Relaxed structures from a DFT study of these cases:
- MoOCl4 adsorbed on a full inhibitor layer of ethanol (bound by EtOH → C2H5O* + ½ H2; 5.9 per nm²) on bare Mo(110)
- the reaction MoOCl4 → MoOCl3* + Cl* at a full inhibitor layer of ethanol (bound by EtOH → C2H5O* + ½ H2; 5.9 per nm²) on bare Mo(110)
- MoOCl4 adsorbed on a full inhibitor layer of ethanol (bound by EtOH → C2H5O* + ½ H2; 5.9 per nm²), less one molecule per cell, on bare Mo(110)
- the reaction MoOCl4 → MoOCl3* + Cl* at a full inhibitor layer of ethanol (bound by EtOH → C2H5O* + ½ H2; 5.9 per nm²), less one molecule per cell, on bare Mo(110)

They can include metastable forms and reference structures, such as a clean host or a free molecule. Learned potentials proposed many of the starting structures, and made any amorphous part.

A slab (C16Cl4H40Mo89O9), relaxed in r2SCAN+rVV10 with the first 44 atoms held:
158
Lattice="12.9631 0 0 -6.1003 11.8623 0 0 0 25" pbc="T T F"
Mo 6.482 0 6
Mo 9.15 0.539 6
Mo 11.819 1.078 6
Mo 1.525 1.618 6
Mo 4.194 2.157 6
Mo 6.863 2.696 6
Mo 9.532 3.235 6
Mo -0.762 3.774 6
Mo 1.906 4.314 6
Mo 4.575 4.853 6
Mo 7.244 5.392 6
Mo -3.05 5.931 6
Mo -0.381 6.47 6
Mo 2.288 7.01 6
Mo 4.957 7.549 6
Mo 7.625 8.088 6
Mo -2.669 8.627 6
Mo 0 9.166 6
Mo 2.669 9.706 6
Mo 5.338 10.245 6
Mo -4.957 10.784 6
Mo -2.288 11.323 6
Mo 0 0 8.223
Mo 2.669 0.539 8.223
Mo 5.338 1.078 8.223
Mo 8.007 1.618 8.223
Mo 10.676 2.157 8.223
Mo 0.381 2.696 8.223
Mo 3.05 3.235 8.223
Mo 5.719 3.774 8.223
Mo 8.388 4.314 8.223
Mo -1.906 4.853 8.223
Mo 0.763 5.392 8.223
Mo 3.431 5.931 8.223
Mo 6.1 6.47 8.223
Mo 8.769 7.01 8.223
Mo -1.525 7.549 8.223
Mo 1.144 8.088 8.223
Mo 3.813 8.627 8.223
Mo 6.482 9.166 8.223
Mo -3.813 9.706 8.223
Mo -1.144 10.245 8.223
Mo 1.525 10.784 8.223
Mo 4.194 11.323 8.223
Mo 9.144 0.53 10.45
Mo 1.534 1.595 10.447
Mo 4.184 2.169 10.447
Mo 9.541 3.207 10.429
Mo 9.903 5.927 10.444
Mo -2.689 8.618 10.433
Mo 2.687 9.724 10.418
Mo 11.82 1.053 10.468
Mo 6.861 2.692 10.458
Mo -0.748 3.783 10.463
Mo 1.895 4.312 10.45
Mo 4.572 4.87 10.458
Mo 7.269 5.394 10.454
Mo -0.387 6.463 10.486
Mo 2.282 7.004 10.479
Mo 4.94 7.543 10.455
Mo 7.608 8.074 10.514
Mo 0.011 9.168 10.472
Mo 5.328 10.253 10.464
Mo -4.964 10.777 10.458
Mo -2.261 11.344 10.472
Mo 0.401 11.861 10.465
Mo 10.571 2.14 12.526
Mo 2.563 0.495 12.623
Mo 8.009 1.71 12.605
Mo 0.302 2.7 12.615
Mo 3.098 3.248 12.613
Mo 5.724 3.735 12.554
Mo 8.358 4.384 12.634
Mo -1.98 4.776 12.601
Mo 3.39 5.823 12.63
Mo -1.557 7.506 12.62
Mo 1.205 8.138 12.566
Mo 3.865 8.584 12.619
Mo 6.539 9.132 12.577
Mo -3.727 9.795 12.598
Mo -1.199 10.2 12.573
Mo 1.575 10.824 12.624
Mo 0 0.125 12.689
Mo 5.369 1.151 12.706
Mo 0.794 5.438 12.741
Mo 6.067 6.377 12.705
Mo 8.873 7.053 12.736
Mo 4.181 11.197 12.668
O -0.406 4.239 14.034
O 8.128 8.725 14.038
O -0.099 11.345 13.99
O 3.651 1.613 14.055
O 7.718 5.857 14.097
O 4.443 6.984 14.074
O 0.036 7.125 14.051
O 5.56 11.389 14.271
H 11.301 1.338 15.204
H 1.375 9.607 15.315
C -0.263 7.426 15.435
C 8.039 9.04 15.45
C 0.001 11.251 15.439
C 11.345 0.27 15.467
C 3.602 1.65 15.503
H -1.536 3.431 15.549
C -0.619 4.018 15.452
C 7.746 5.565 15.522
C 4.307 6.863 15.51
H -0.492 8.494 15.483
H 7.257 9.793 15.543
H -3.339 10.485 15.489
H 2.137 11.19 15.539
H 0.66 2.325 15.568
H 9.78 4.921 15.586
H 5.447 2.742 15.717
H 3.991 3.757 15.655
H 7.337 4.559 15.651
H 3.335 6.403 15.701
H -1.178 6.883 15.688
H 6.074 0.401 15.838
H 2.551 1.719 15.784
H 3.667 8.902 15.773
C 1.283 10.57 15.825
H -0.879 10.705 15.795
H 4.246 11.837 15.796
H 3.987 0.7 15.876
H 1.476 3.857 15.926
H -0.795 4.984 15.924
H 5.074 6.166 15.858
H -3.406 6.659 15.864
H -2.819 8.837 15.881
C 4.399 2.813 16.031
H 7.074 6.27 16.016
H 7.723 8.135 15.97
H 5.402 8.659 15.965
C -3.625 9.563 16.005
O 8.119 1.878 16.073
C 0.547 3.296 16.059
C 9.142 5.668 16.062
H 0.405 0.184 16.212
H 1.739 7.686 16.168
C 4.425 8.216 16.162
H 1.14 6.021 16.273
C 0.863 7.072 16.368
C 12.345 0.034 16.572
H 1.327 10.421 16.905
H 6.151 10.889 16.979
H 4.387 2.82 17.123
H 0.369 3.13 17.123
H 9.139 5.475 17.135
H -3.745 9.778 17.07
H 4.293 8.134 17.244
H 12.145 0.732 17.387
H 0.55 7.254 17.398
Mo 8.241 1.932 17.74
Cl 10.309 3.015 18.106
Cl 7.21 3.919 18.437
Cl 3.245 11.85 18.448
Cl 6.269 0.867 18.473

A slab (C16Cl4H40Mo89O9), relaxed in r2SCAN+rVV10 with the first 44 atoms held:
158
Lattice="12.9631 0 0 -6.1003 11.8623 0 0 0 25" pbc="T T F"
Mo 6.482 0 6
Mo 9.15 0.539 6
Mo 11.819 1.078 6
Mo 1.525 1.618 6
Mo 4.194 2.157 6
Mo 6.863 2.696 6
Mo 9.532 3.235 6
Mo -0.762 3.774 6
Mo 1.906 4.314 6
Mo 4.575 4.853 6
Mo 7.244 5.392 6
Mo -3.05 5.931 6
Mo -0.381 6.47 6
Mo 2.288 7.01 6
Mo 4.957 7.549 6
Mo 7.625 8.088 6
Mo -2.669 8.627 6
Mo 0 9.166 6
Mo 2.669 9.706 6
Mo 5.338 10.245 6
Mo -4.957 10.784 6
Mo -2.288 11.323 6
Mo 0 0 8.223
Mo 2.669 0.539 8.223
Mo 5.338 1.078 8.223
Mo 8.007 1.618 8.223
Mo 10.676 2.157 8.223
Mo 0.381 2.696 8.223
Mo 3.05 3.235 8.223
Mo 5.719 3.774 8.223
Mo 8.388 4.314 8.223
Mo -1.906 4.853 8.223
Mo 0.763 5.392 8.223
Mo 3.431 5.931 8.223
Mo 6.1 6.47 8.223
Mo 8.769 7.01 8.223
Mo -1.525 7.549 8.223
Mo 1.144 8.088 8.223
Mo 3.813 8.627 8.223
Mo 6.482 9.166 8.223
Mo -3.813 9.706 8.223
Mo -1.144 10.245 8.223
Mo 1.525 10.784 8.223
Mo 4.194 11.323 8.223
Mo 1.538 1.594 10.445
Mo 4.192 2.169 10.447
Mo 9.537 3.228 10.4
Mo 1.898 4.307 10.432
Mo -3.052 5.932 10.449
Mo -2.691 8.617 10.438
Mo 2.681 9.716 10.406
Mo -4.957 10.77 10.439
Mo 9.162 0.543 10.469
Mo 11.828 1.066 10.482
Mo 6.863 2.697 10.451
Mo -0.758 3.772 10.468
Mo 4.573 4.874 10.456
Mo 7.267 5.405 10.457
Mo -0.39 6.469 10.49
Mo 2.277 7.007 10.48
Mo 4.941 7.556 10.461
Mo 7.612 8.074 10.503
Mo 0.005 9.164 10.477
Mo 5.328 10.25 10.462
Mo -2.264 11.341 10.475
Mo 0.4 11.86 10.462
Mo 5.73 3.735 12.546
Mo 2.542 0.515 12.606
Mo 8.015 1.739 12.573
Mo 0.374 2.797 12.595
Mo 3.101 3.25 12.617
Mo 8.382 4.355 12.631
Mo -1.978 4.726 12.583
Mo 3.392 5.827 12.62
Mo 1.194 8.144 12.556
Mo 3.883 8.612 12.634
Mo 6.549 9.18 12.611
Mo -3.747 9.779 12.602
Mo -1.216 10.184 12.583
Mo 1.541 10.823 12.624
Mo 4.111 11.208 12.609
Mo 0.001 0.083 12.658
Mo 5.373 1.154 12.713
Mo 10.608 2.113 12.664
Mo 0.8 5.428 12.735
Mo 6.042 6.416 12.698
Mo 8.862 7.069 12.728
Mo -1.549 7.527 12.673
O 11.266 0.537 14.027
O -0.131 11.351 13.993
O 3.639 1.615 14.052
O -0.415 4.25 14.058
O 7.675 5.848 14.056
O 0.126 7.041 14.05
O 4.396 6.982 14.098
O 8.16 8.699 14.087
H 1.249 9.652 15.419
H -2.821 9.99 15.445
C -0.026 11.364 15.445
C 11.031 0.446 15.466
C 3.538 1.667 15.496
H -1.596 3.418 15.513
C -0.72 4.07 15.461
C 7.627 5.596 15.487
C 4.195 6.838 15.524
C 0.45 7.162 15.458
H 1.365 7.756 15.526
C 8.371 8.795 15.52
H 2.098 11.197 15.545
H 9.3 4.274 15.645
H 6.935 4.762 15.643
H 9.725 5.988 15.617
H -4.307 10.933 15.576
H 4.027 11.715 15.608
H 2.477 1.76 15.734
H 3.942 3.77 15.661
H 3.209 6.384 15.668
H 6.105 0.544 15.761
H 10.826 1.452 15.838
H 0.669 2.492 15.751
H 5.386 2.743 15.764
H 0.689 6.163 15.828
H -4.052 7.897 15.825
H -0.954 8.744 15.768
H 3.559 8.877 15.795
H 6.294 10.69 15.751
H -0.927 10.898 15.849
H 3.89 0.715 15.893
H -1.021 5.037 15.869
H 4.942 6.133 15.898
C -3.811 10.022 15.908
C 1.216 10.642 15.873
H 0.142 0.428 16.023
C 4.331 2.823 16.048
C 8.999 5.263 15.996
H 7.211 6.487 15.962
H 7.387 8.783 15.997
H 1.337 4.083 16.129
H 5.28 8.613 16.075
O 8.086 1.916 16.192
C 0.44 3.462 16.197
H -1.558 7.153 16.245
C -0.676 7.795 16.229
C 4.289 8.176 16.21
C 6.106 11.686 16.158
H -3.694 10.054 16.995
H 1.258 10.555 16.959
H 4.286 2.829 17.138
H 9.015 5.251 17.085
H 0.177 3.312 17.245
H 5.892 11.605 17.226
H -0.367 7.984 17.259
H 4.102 8.072 17.281
Mo 8.187 1.927 17.858
Cl 10.25 3 18.284
Cl 6.215 0.833 18.539
Cl 3.211 11.822 18.485
Cl 7.132 3.898 18.563

A slab (C16H40Mo88O8), relaxed in r2SCAN+rVV10 with the first 44 atoms held:
152
Lattice="12.9631 0 0 -6.1003 11.8623 0 0 0 25" pbc="T T F"
Mo 6.482 0 6
Mo 9.15 0.539 6
Mo 11.819 1.078 6
Mo 1.525 1.618 6
Mo 4.194 2.157 6
Mo 6.863 2.696 6
Mo 9.532 3.235 6
Mo -0.762 3.774 6
Mo 1.906 4.314 6
Mo 4.575 4.853 6
Mo 7.244 5.392 6
Mo -3.05 5.931 6
Mo -0.381 6.47 6
Mo 2.288 7.01 6
Mo 4.957 7.549 6
Mo 7.625 8.088 6
Mo -2.669 8.627 6
Mo 0 9.166 6
Mo 2.669 9.706 6
Mo 5.338 10.245 6
Mo -4.957 10.784 6
Mo -2.288 11.323 6
Mo 0 0 8.223
Mo 2.669 0.539 8.223
Mo 5.338 1.078 8.223
Mo 8.007 1.618 8.223
Mo 10.676 2.157 8.223
Mo 0.381 2.696 8.223
Mo 3.05 3.235 8.223
Mo 5.719 3.774 8.223
Mo 8.388 4.314 8.223
Mo -1.906 4.853 8.223
Mo 0.763 5.392 8.223
Mo 3.431 5.931 8.223
Mo 6.1 6.47 8.223
Mo 8.769 7.01 8.223
Mo -1.525 7.549 8.223
Mo 1.144 8.088 8.223
Mo 3.813 8.627 8.223
Mo 6.482 9.166 8.223
Mo -3.813 9.706 8.223
Mo -1.144 10.245 8.223
Mo 1.525 10.784 8.223
Mo 4.194 11.323 8.223
Mo 1.537 1.595 10.444
Mo 4.193 2.168 10.448
Mo 6.861 2.698 10.443
Mo 9.537 3.23 10.401
Mo 1.898 4.306 10.435
Mo -2.689 8.616 10.444
Mo 2.681 9.717 10.41
Mo -4.957 10.768 10.438
Mo 6.496 -0.001 10.461
Mo 9.166 0.538 10.46
Mo 11.828 1.067 10.476
Mo -0.758 3.772 10.464
Mo 4.569 4.879 10.451
Mo 7.266 5.405 10.459
Mo 9.908 5.929 10.451
Mo -0.39 6.466 10.485
Mo 2.277 7.009 10.477
Mo 4.943 7.556 10.458
Mo 7.612 8.072 10.502
Mo 0.005 9.168 10.479
Mo 5.33 10.249 10.461
Mo -2.264 11.341 10.477
Mo 5.737 3.722 12.537
Mo 1.192 8.148 12.548
Mo 2.545 0.509 12.601
Mo 8.009 1.734 12.555
Mo 0.367 2.8 12.593
Mo 3.11 3.248 12.616
Mo 8.385 4.348 12.648
Mo -1.972 4.723 12.584
Mo 3.392 5.824 12.616
Mo 3.887 8.614 12.634
Mo 6.542 9.175 12.604
Mo -3.745 9.775 12.608
Mo -1.218 10.192 12.596
Mo 1.534 10.845 12.636
Mo 4.108 11.208 12.616
Mo -0.001 0.088 12.651
Mo 5.378 1.144 12.736
Mo 10.601 2.112 12.661
Mo 0.795 5.44 12.735
Mo 6.046 6.413 12.697
Mo 8.865 7.061 12.738
Mo -1.555 7.523 12.669
O 11.261 0.537 14.054
O 3.603 1.606 14.079
O -0.411 4.269 14.08
O 7.672 5.839 14.1
O 4.379 6.979 14.116
O 0.13 7.071 14.068
O 8.152 8.691 14.097
O -0.124 11.346 14.061
C 0.438 7.319 15.448
C 11.043 0.471 15.473
C 3.331 1.63 15.482
C -0.738 4.218 15.469
H 6.66 4.801 15.533
C 7.471 5.539 15.488
C 4.12 6.831 15.517
H 1.324 7.965 15.478
C 8.365 8.724 15.517
H -2.856 9.962 15.472
C -0.091 11.511 15.488
H 2.245 1.682 15.595
H -1.634 3.594 15.565
H 8.99 4.037 15.646
H 3.098 6.453 15.628
H -1.009 8.874 15.612
H 2.033 11.563 15.648
H 4.018 11.777 15.641
H 5.909 0.719 15.694
H 3.653 3.742 15.687
H 6.253 10.671 15.747
H -4.354 10.86 15.677
H 10.891 1.493 15.839
H -1.015 5.226 15.788
H 8.921 7.819 15.783
H 3.637 8.909 15.782
H 1.349 9.947 15.841
H 3.663 0.684 15.918
H 4.797 6.068 15.912
H 0.717 6.369 15.912
H -0.956 10.993 15.914
H 0.157 0.38 16.008
H 0.563 2.614 16.011
H 5.085 2.769 16.02
H 9.558 5.672 16.007
H 7.134 6.452 15.989
H 7.385 8.679 16.004
C -3.833 9.946 15.96
C 4 2.811 16.146
H 1.322 4.205 16.102
C 8.719 4.982 16.127
C -0.728 7.967 16.149
H 5.315 8.51 16.145
C 1.199 11.001 16.074
H -1.599 7.308 16.156
C 4.288 8.151 16.232
C 6.104 11.669 16.163
C 0.396 3.655 16.288
H -3.697 9.925 17.046
H 3.765 2.828 17.214
H 8.548 4.807 17.192
H -0.465 8.226 17.178
H 1.198 11.131 17.16
H 5.916 11.583 17.236
H 4.04 8.048 17.292
H 0.157 3.7 17.354

A slab (C16Cl4H40Mo89O9, net moment 1 μB), relaxed in r2SCAN+rVV10 with the first 44 atoms held:
158
Lattice="12.9631 0 0 -6.1003 11.8623 0 0 0 25" pbc="T T F"
Mo 6.482 0 6
Mo 9.15 0.539 6
Mo 11.819 1.078 6
Mo 1.525 1.618 6
Mo 4.194 2.157 6
Mo 6.863 2.696 6
Mo 9.532 3.235 6
Mo -0.762 3.774 6
Mo 1.906 4.314 6
Mo 4.575 4.853 6
Mo 7.244 5.392 6
Mo -3.05 5.931 6
Mo -0.381 6.47 6
Mo 2.288 7.01 6
Mo 4.957 7.549 6
Mo 7.625 8.088 6
Mo -2.669 8.627 6
Mo 0 9.166 6
Mo 2.669 9.706 6
Mo 5.338 10.245 6
Mo -4.957 10.784 6
Mo -2.288 11.323 6
Mo 0 0 8.223
Mo 2.669 0.539 8.223
Mo 5.338 1.078 8.223
Mo 8.007 1.618 8.223
Mo 10.676 2.157 8.223
Mo 0.381 2.696 8.223
Mo 3.05 3.235 8.223
Mo 5.719 3.774 8.223
Mo 8.388 4.314 8.223
Mo -1.906 4.853 8.223
Mo 0.763 5.392 8.223
Mo 3.431 5.931 8.223
Mo 6.1 6.47 8.223
Mo 8.769 7.01 8.223
Mo -1.525 7.549 8.223
Mo 1.144 8.088 8.223
Mo 3.813 8.627 8.223
Mo 6.482 9.166 8.223
Mo -3.813 9.706 8.223
Mo -1.144 10.245 8.223
Mo 1.525 10.784 8.223
Mo 4.194 11.323 8.223
Mo 1.538 1.593 10.445
Mo 4.192 2.169 10.447
Mo 9.537 3.228 10.401
Mo 1.897 4.308 10.432
Mo 9.911 5.932 10.449
Mo -2.691 8.617 10.438
Mo 2.681 9.716 10.406
Mo -4.956 10.77 10.439
Mo 9.163 0.543 10.469
Mo 11.828 1.067 10.482
Mo 6.863 2.698 10.45
Mo -0.759 3.772 10.467
Mo 4.572 4.875 10.456
Mo 7.268 5.405 10.457
Mo -0.39 6.468 10.489
Mo 2.278 7.007 10.479
Mo 4.943 7.556 10.46
Mo 7.612 8.074 10.503
Mo 0.005 9.165 10.477
Mo 5.328 10.25 10.462
Mo -2.263 11.341 10.475
Mo 0.399 11.861 10.461
Mo 5.729 3.734 12.545
Mo 2.542 0.514 12.605
Mo 8.015 1.738 12.571
Mo 0.372 2.797 12.595
Mo 3.101 3.25 12.617
Mo 8.382 4.354 12.633
Mo -1.978 4.725 12.582
Mo 3.392 5.826 12.62
Mo 1.196 8.144 12.553
Mo 3.884 8.611 12.633
Mo 6.549 9.181 12.61
Mo -3.746 9.777 12.604
Mo -1.215 10.184 12.584
Mo 1.54 10.825 12.625
Mo 4.112 11.207 12.612
Mo 0.001 0.083 12.657
Mo 5.373 1.154 12.714
Mo 10.605 2.112 12.668
Mo 0.8 5.428 12.735
Mo 6.044 6.414 12.697
Mo 8.862 7.068 12.73
Mo -1.548 7.527 12.672
O 11.268 0.537 14.032
O 0.127 7.042 14.049
O -0.132 11.352 13.999
O 3.637 1.614 14.054
O -0.416 4.252 14.062
O 7.676 5.849 14.06
O 4.398 6.983 14.1
O 8.158 8.698 14.091
H 1.25 9.657 15.426
H -2.824 9.991 15.447
C -0.027 11.367 15.448
C 11.035 0.448 15.468
C 3.531 1.664 15.495
H -1.597 3.422 15.515
C -0.721 4.074 15.463
C 7.624 5.598 15.489
C 4.193 6.838 15.523
C 0.444 7.167 15.455
H 1.358 7.762 15.528
C 8.368 8.795 15.522
H 6.93 4.765 15.643
H 9.721 5.989 15.622
H -4.31 10.933 15.578
H 2.098 11.201 15.551
H 4.028 11.719 15.612
H 2.47 1.756 15.731
H 3.933 3.767 15.665
H 9.297 4.277 15.652
H 3.206 6.387 15.665
H 6.101 0.548 15.762
H 10.833 1.455 15.841
H 0.666 2.494 15.755
H 5.376 2.742 15.769
H 0.683 6.17 15.83
H -4.054 7.898 15.828
H -0.964 8.748 15.756
H 3.558 8.878 15.796
H 6.294 10.689 15.753
H 3.881 0.711 15.893
H -1.021 5.04 15.872
H 4.938 6.132 15.898
C -3.813 10.022 15.911
C 1.215 10.647 15.88
H -0.928 10.901 15.854
H 0.145 0.425 16.027
C 8.995 5.266 16.004
H 7.207 6.489 15.963
H 7.385 8.784 16
C 4.321 2.82 16.053
H 1.335 4.085 16.132
H 5.28 8.613 16.072
O 8.114 1.923 16.223
C 0.438 3.465 16.2
H -1.569 7.158 16.229
C -0.687 7.8 16.219
C 4.289 8.177 16.21
C 6.108 11.684 16.162
H -3.697 10.054 16.998
H 1.255 10.558 16.966
H 4.271 2.824 17.143
H 9.01 5.26 17.093
H 0.175 3.315 17.249
H 5.895 11.602 17.229
H -0.384 7.991 17.251
H 4.104 8.072 17.282
Mo 8.204 1.932 17.888
Cl 10.257 3.007 18.331
Cl 3.223 11.831 18.52
Cl 6.234 0.839 18.567
Cl 7.146 3.896 18.599

A slab (C16Cl4H40Mo89O9), relaxed in r2SCAN+rVV10 with the first 44 atoms held:
158
Lattice="12.9631 0 0 -6.1003 11.8623 0 0 0 25" pbc="T T F"
Mo 6.482 0 6
Mo 9.15 0.539 6
Mo 11.819 1.078 6
Mo 1.525 1.618 6
Mo 4.194 2.157 6
Mo 6.863 2.696 6
Mo 9.532 3.235 6
Mo -0.762 3.774 6
Mo 1.906 4.314 6
Mo 4.575 4.853 6
Mo 7.244 5.392 6
Mo -3.05 5.931 6
Mo -0.381 6.47 6
Mo 2.288 7.01 6
Mo 4.957 7.549 6
Mo 7.625 8.088 6
Mo -2.669 8.627 6
Mo 0 9.166 6
Mo 2.669 9.706 6
Mo 5.338 10.245 6
Mo -4.957 10.784 6
Mo -2.288 11.323 6
Mo 0 0 8.223
Mo 2.669 0.539 8.223
Mo 5.338 1.078 8.223
Mo 8.007 1.618 8.223
Mo 10.676 2.157 8.223
Mo 0.381 2.696 8.223
Mo 3.05 3.235 8.223
Mo 5.719 3.774 8.223
Mo 8.388 4.314 8.223
Mo -1.906 4.853 8.223
Mo 0.763 5.392 8.223
Mo 3.431 5.931 8.223
Mo 6.1 6.47 8.223
Mo 8.769 7.01 8.223
Mo -1.525 7.549 8.223
Mo 1.144 8.088 8.223
Mo 3.813 8.627 8.223
Mo 6.482 9.166 8.223
Mo -3.813 9.706 8.223
Mo -1.144 10.245 8.223
Mo 1.525 10.784 8.223
Mo 4.194 11.323 8.223
Mo 11.83 1.053 10.429
Mo 6.862 2.695 10.435
Mo 4.552 4.881 10.424
Mo -0.375 6.495 10.426
Mo -2.685 8.613 10.429
Mo -4.958 10.771 10.439
Mo 6.495 0.021 10.477
Mo 9.162 0.525 10.46
Mo 1.542 1.631 10.46
Mo 4.197 2.173 10.46
Mo 9.524 3.217 10.478
Mo -0.776 3.76 10.453
Mo 1.907 4.333 10.454
Mo 7.243 5.402 10.498
Mo 9.885 5.906 10.477
Mo 2.295 7.029 10.453
Mo 4.933 7.554 10.453
Mo 7.636 8.053 10.47
Mo 0.011 9.172 10.468
Mo 2.661 9.71 10.474
Mo 5.338 10.207 10.47
Mo -2.261 11.348 10.478
Mo 5.627 3.72 12.462
Mo -1.852 4.933 12.514
Mo 6.443 9.173 12.537
Mo -1.187 10.179 12.532
Mo 0.103 0.074 12.596
Mo 2.617 0.474 12.583
Mo 0.338 2.636 12.566
Mo 0.871 5.302 12.595
Mo 3.476 5.951 12.564
Mo -1.523 7.462 12.63
Mo 1.091 7.994 12.644
Mo -3.741 9.725 12.622
Mo 4.245 11.381 12.648
Mo 8.039 1.606 12.658
Mo 10.666 2.164 12.732
Mo 3.121 3.235 12.734
Mo 6.055 6.56 12.673
Mo 8.783 7.129 12.713
Mo 5.427 0.949 12.824
Mo 8.327 4.34 12.79
Mo 3.603 8.634 12.764
Mo 1.535 10.776 12.776
O 6.022 10.651 13.972
O 3.658 1.531 14.093
O 1.274 3.744 14.126
O 7.63 5.977 14.094
O 3.137 10.476 14.144
O 4.323 7.039 14.183
O -0.13 11.076 14.156
O -0.277 7.781 14.338
O -4.258 8.59 14.348
Cl 6.858 3.07 14.433
Cl 10.195 3.934 14.527
Mo 9.341 0.61 14.644
H 0.31 5.925 15.014
H -1.41 6.258 15.15
H 2.689 6.635 15.344
C -0.415 6.707 15.275
H -2.431 8.253 15.261
H -3.032 9.897 15.33
C 0.717 3.501 15.444
C -3.336 8.847 15.418
C 6.18 10.41 15.39
C 3.433 1.311 15.503
H -0.298 3.902 15.454
C 7.246 6.077 15.488
C 3.773 6.735 15.477
H 1.15 9.088 15.529
H 6.378 9.341 15.507
H -4.706 10.943 15.517
H 0.613 2.42 15.563
H 6.246 5.638 15.562
H -1.152 10.089 15.64
C -0.261 10.712 15.565
H 3.532 0.236 15.684
H 0.256 0.428 15.686
H 2.398 1.582 15.708
H 7.175 7.147 15.694
H 4.16 5.758 15.79
H 5.231 10.652 15.87
C -5.661 11.248 15.939
H 4.404 3.147 16.066
H 3.718 8.782 16.124
C 0.932 9.979 16.113
H -0.406 11.637 16.119
Cl 10.993 1.404 16.208
H 1.806 10.615 16.159
H 5.419 1.727 16.283
H 9.205 5.719 16.333
C 4.397 2.095 16.358
H 8.147 4.305 16.374
H 2.565 3.717 16.541
H 1.583 5.178 16.506
C 8.174 5.39 16.46
C 4.074 7.816 16.487
Cl 7.898 1.167 16.565
C 1.545 4.091 16.557
C -0.247 7.104 16.727
H 5.143 7.886 16.693
C -3.887 8.617 16.813
H 8.077 9.032 16.926
H 0.778 7.383 16.968
H -0.9 7.938 16.987
H -5.628 11.171 17.028
H 9.052 7.566 17.083
H 0.696 9.682 17.138
H -0.526 6.249 17.348
H 4.091 2.026 17.405
H 3.562 7.591 17.426
H 1.093 3.812 17.512
H 7.852 5.652 17.472
H -3.238 9.128 17.529
